Relaxed surfaces of Ba3Ge2N2 (P21/m)

Miller indices refer to the conventional cell with roughly a = 9.6 Å, b = 4.0 Å, c = 10.1 Å, beta = 113.5°. A slab's termination, or an adsorbate's site, needn't be the most stable one. Unless it was free, the lattice is the bulk crystal's, which may come from another functional.

A (20-1) slab (12 Ba, 8 Ge and 8 N atoms), relaxed in RPBE:
28
Lattice="4.1388 0 0 0 18.9332 0 0 0 24.4141" pbc="T T F"
Ba 3.104 1.428 8.062
Ba 1.035 5.318 8.268
Ge 3.104 7.936 8.999
Ba 1.035 10.655 9.19
N 1.035 18.87 9.229
Ge 1.035 14.471 9.407
N 1.035 2.955 9.496
N 3.104 6.175 9.816
Ba 3.104 17.22 10.15
Ge 3.104 13.283 10.304
Ge 1.035 1.303 10.549
N 3.104 9.207 10.454
Ba 3.104 3.894 11.267
Ba 1.035 7.512 11.582
Ba 3.104 10.615 12.832
Ba 1.035 14.233 13.147
Ge 3.104 16.824 13.866
N 1.035 8.921 13.96
Ge 1.035 4.844 14.11
Ba 1.035 0.907 14.264
N 1.035 11.952 14.598
N 3.104 15.172 14.918
Ge 3.104 3.656 15.007
Ba 3.104 7.472 15.224
N 3.104 18.19 15.186
Ge 1.035 10.191 15.415
Ba 3.104 12.809 16.146
Ba 1.035 16.699 16.353

A (20-1) slab with N2 added as an adsorbate (24 Ba, 16 Ge and 18 N atoms), relaxed in RPBE with the first 30 atoms held:
58
Lattice="8.2775 0 0 0 18.9332 0 0 0 24.4141" pbc="T T F"
Ba 3.104 1.428 6.812
Ba 7.243 1.428 6.812
Ba 1.035 5.318 7.018
Ba 5.173 5.318 7.018
Ge 3.104 7.936 7.749
Ge 7.243 7.936 7.749
Ba 1.035 10.655 7.94
Ba 5.173 10.655 7.94
N 1.035 18.87 7.979
N 5.173 18.87 7.979
N 1.035 2.955 8.246
N 5.173 2.955 8.246
Ge 1.035 14.471 8.157
Ge 5.173 14.471 8.157
N 3.104 6.175 8.566
N 7.243 6.175 8.566
Ba 3.104 17.22 8.9
Ba 7.243 17.22 8.9
Ge 3.104 13.283 9.054
Ge 7.243 13.283 9.054
N 3.104 9.207 9.204
N 7.243 9.207 9.204
Ge 1.035 1.303 9.299
Ge 5.173 1.303 9.299
Ba 3.104 3.894 10.017
Ba 7.243 3.894 10.017
Ba 1.035 7.512 10.332
Ba 5.173 7.512 10.332
Ba 3.104 10.615 11.582
Ba 7.243 10.615 11.582
Ba 1.029 14.225 11.9
Ba 5.179 14.225 11.899
Ge 3.102 16.833 12.589
N 1.036 8.917 12.71
N 5.171 8.917 12.71
Ge 7.24 16.81 12.652
Ge 1.034 4.842 12.869
Ge 5.172 4.843 12.87
Ba 1.033 0.918 13.032
Ba 5.173 0.916 13.03
N 1.015 11.951 13.341
N 5.192 11.951 13.342
N 3.104 15.166 13.608
N 7.244 15.172 13.718
Ge 3.103 3.655 13.765
Ge 7.241 3.656 13.763
N 3.1 18.178 13.938
N 7.241 18.203 13.924
Ba 3.104 7.478 13.972
Ba 7.242 7.472 13.969
Ge 1.03 10.192 14.163
Ge 5.178 10.192 14.163
Ba 3.104 12.821 14.902
Ba 7.243 12.797 14.896
Ba 1.074 16.682 15.109
Ba 5.122 16.681 15.107
N 2.525 15.066 17.245
N 3.682 15.064 17.241

A (20-1) slab with N2 added as an adsorbate (24 Ba, 16 Ge and 18 N atoms), relaxed in RPBE with the first 30 atoms held:
58
Lattice="8.2775 0 0 0 18.9332 0 0 0 24.4141" pbc="T T F"
Ba 3.104 1.428 6.812
Ba 7.243 1.428 6.812
Ba 1.035 5.318 7.018
Ba 5.173 5.318 7.018
Ge 3.104 7.936 7.749
Ge 7.243 7.936 7.749
Ba 1.035 10.655 7.94
Ba 5.173 10.655 7.94
N 1.035 18.87 7.979
N 5.173 18.87 7.979
N 1.035 2.955 8.246
N 5.173 2.955 8.246
Ge 1.035 14.471 8.157
Ge 5.173 14.471 8.157
N 3.104 6.175 8.566
N 7.243 6.175 8.566
Ba 3.104 17.22 8.9
Ba 7.243 17.22 8.9
Ge 3.104 13.283 9.054
Ge 7.243 13.283 9.054
N 3.104 9.207 9.204
N 7.243 9.207 9.204
Ge 1.035 1.303 9.299
Ge 5.173 1.303 9.299
Ba 3.104 3.894 10.017
Ba 7.243 3.894 10.017
Ba 1.035 7.512 10.332
Ba 5.173 7.512 10.332
Ba 3.104 10.615 11.582
Ba 7.243 10.615 11.582
Ba 1.034 14.238 11.894
Ba 5.172 14.215 11.937
Ge 3.054 16.819 12.631
Ge 7.287 16.819 12.629
N 1.034 8.909 12.696
N 5.173 8.917 12.717
Ge 1.035 4.842 12.86
Ge 5.174 4.843 12.871
Ba 1.035 0.899 13.047
Ba 5.174 0.958 12.991
N 1.034 11.941 13.334
N 5.173 11.951 13.34
N 3.12 15.181 13.693
N 7.224 15.179 13.689
Ge 3.098 3.661 13.765
Ge 7.249 3.661 13.765
N 3.187 18.208 13.912
N 7.159 18.206 13.915
Ba 3.11 7.478 13.972
Ba 7.237 7.479 13.972
Ge 1.034 10.173 14.154
Ge 5.172 10.205 14.166
Ba 3.05 12.803 14.911
Ba 7.293 12.802 14.909
Ba 1.028 16.65 15.109
Ba 5.169 16.776 15.101
N 1.03 14.166 16.934
N 1.01 15.054 17.675
